Relaxed surfaces of BaO (P63/mmc)

Miller indices refer to the conventional cell with roughly a = 3.9 Å, c = 13.0 Å. A slab's termination, or an adsorbate's site, needn't be the most stable one. Unless it was free, the lattice is the bulk crystal's, which may come from another functional.

A (0001) slab (8 Ba and 8 O atoms), relaxed in r2SCAN:
16
Lattice="3.8485 0 0 0 6.6658 0 0 0 28.8624" pbc="T T F"
Ba 1.924 5.891 8.225
O 0 4.84 9.346
O 1.924 0.84 9.883
Ba 1.924 3.2 10.929
Ba 0 6.614 11.389
O 0 2.328 12.563
O 1.924 5.347 12.936
Ba 0 4.271 14.315
Ba 1.924 0.938 14.548
O 0 2.014 15.926
O 1.924 5.661 16.299
Ba 1.924 3.281 17.474
Ba 0 6.533 17.933
O 0 4.173 18.98
O 1.924 1.507 19.516
Ba 0 2.558 20.637

A (11-22) slab (24 Ba and 24 O atoms), relaxed in r2SCAN:
48
Lattice="6.6658 0 0 0 13.6175 0 0 0 26.8749" pbc="T T F"
Ba 1.8 9.392 7.987
O 5.052 4.123 8.698
O 3.906 10.047 8.715
Ba 0.032 12.791 8.834
Ba 3.11 5.533 8.889
O 1.229 7.462 9.354
O 2.025 0.257 9.561
Ba 4.128 2.097 9.687
O 0.845 10.706 9.91
Ba 5.523 8.788 10.007
O 2.219 3.709 10.43
Ba 6.534 5.086 10.42
Ba 3.288 11.901 10.578
O 5.495 13.499 10.846
O 4.305 6.617 11.004
Ba 0.995 1.58 11.532
Ba 2.259 8.209 11.627
O 5.434 3.032 11.973
O 4.505 9.77 12.231
Ba 0.002 11.498 12.508
Ba 3.325 4.625 12.609
O 1.124 6.278 12.995
O 2.25 12.874 13.001
Ba 4.326 0.951 13.294
Ba 5.673 7.773 13.581
O 2.209 2.445 13.88
O 1.083 9.467 13.874
Ba 0.008 4.099 14.266
Ba 3.331 10.843 14.367
O 5.493 12.571 14.644
O 4.565 5.691 14.901
Ba 1.074 0.514 15.248
Ba 2.338 7.143 15.343
O 5.694 2.106 15.87
O 4.504 8.842 16.028
Ba 0.045 10.44 16.297
O 1.114 5.014 16.445
Ba 3.465 3.637 16.455
Ba 4.476 13.552 16.868
O 2.488 11.635 16.965
Ba 5.871 6.626 17.188
O 1.308 8.466 17.314
O 2.104 1.261 17.521
Ba 0.223 3.19 17.986
Ba 3.301 9.55 18.041
O 4.947 4.6 18.177
O 6.092 12.293 18.16
Ba 1.533 12.948 18.888

A (11-20) slab (24 Ba and 24 O atoms), relaxed in r2SCAN with the first 16 atoms held:
48
Lattice="6.6658 0 0 0 13.0624 0 0 0 25.4213" pbc="T T F"
Ba 3.333 0 11.749
O 5.555 1.617 11.749
Ba 1.111 3.266 11.749
O 5.555 4.914 11.749
Ba 3.333 6.531 11.749
O 1.111 8.148 11.749
Ba 5.555 9.797 11.749
O 1.111 11.445 11.749
Ba 0 0 13.673
O 2.222 1.617 13.673
Ba 4.444 3.266 13.673
O 2.222 4.914 13.673
Ba 0 6.531 13.673
O 4.444 8.148 13.673
Ba 2.222 9.797 13.673
O 4.444 11.445 13.673
Ba 0.469 3.266 7.699
Ba 6.196 9.797 7.699
Ba 3.333 0 7.969
Ba 3.333 6.531 7.969
O 5.434 1.643 8.144
O 5.434 4.888 8.144
O 1.232 8.174 8.144
O 1.232 11.419 8.144
O 2.198 1.537 9.647
O 2.198 4.994 9.647
O 4.467 8.068 9.647
O 4.467 11.525 9.647
Ba 0 0 9.78
Ba 4.267 3.266 9.816
Ba 0 6.531 9.78
Ba 2.399 9.797 9.816
Ba 3.333 0 15.641
Ba 0.934 3.266 15.606
Ba 3.333 6.531 15.641
Ba 5.732 9.797 15.606
O 5.531 1.537 15.774
O 5.531 4.994 15.774
O 1.134 8.068 15.774
O 1.134 11.525 15.774
O 2.101 1.643 17.277
O 2.101 4.888 17.277
O 4.565 8.174 17.277
O 4.565 11.419 17.277
Ba 0 0 17.453
Ba 0 6.531 17.453
Ba 3.802 3.266 17.722
Ba 2.863 9.797 17.722
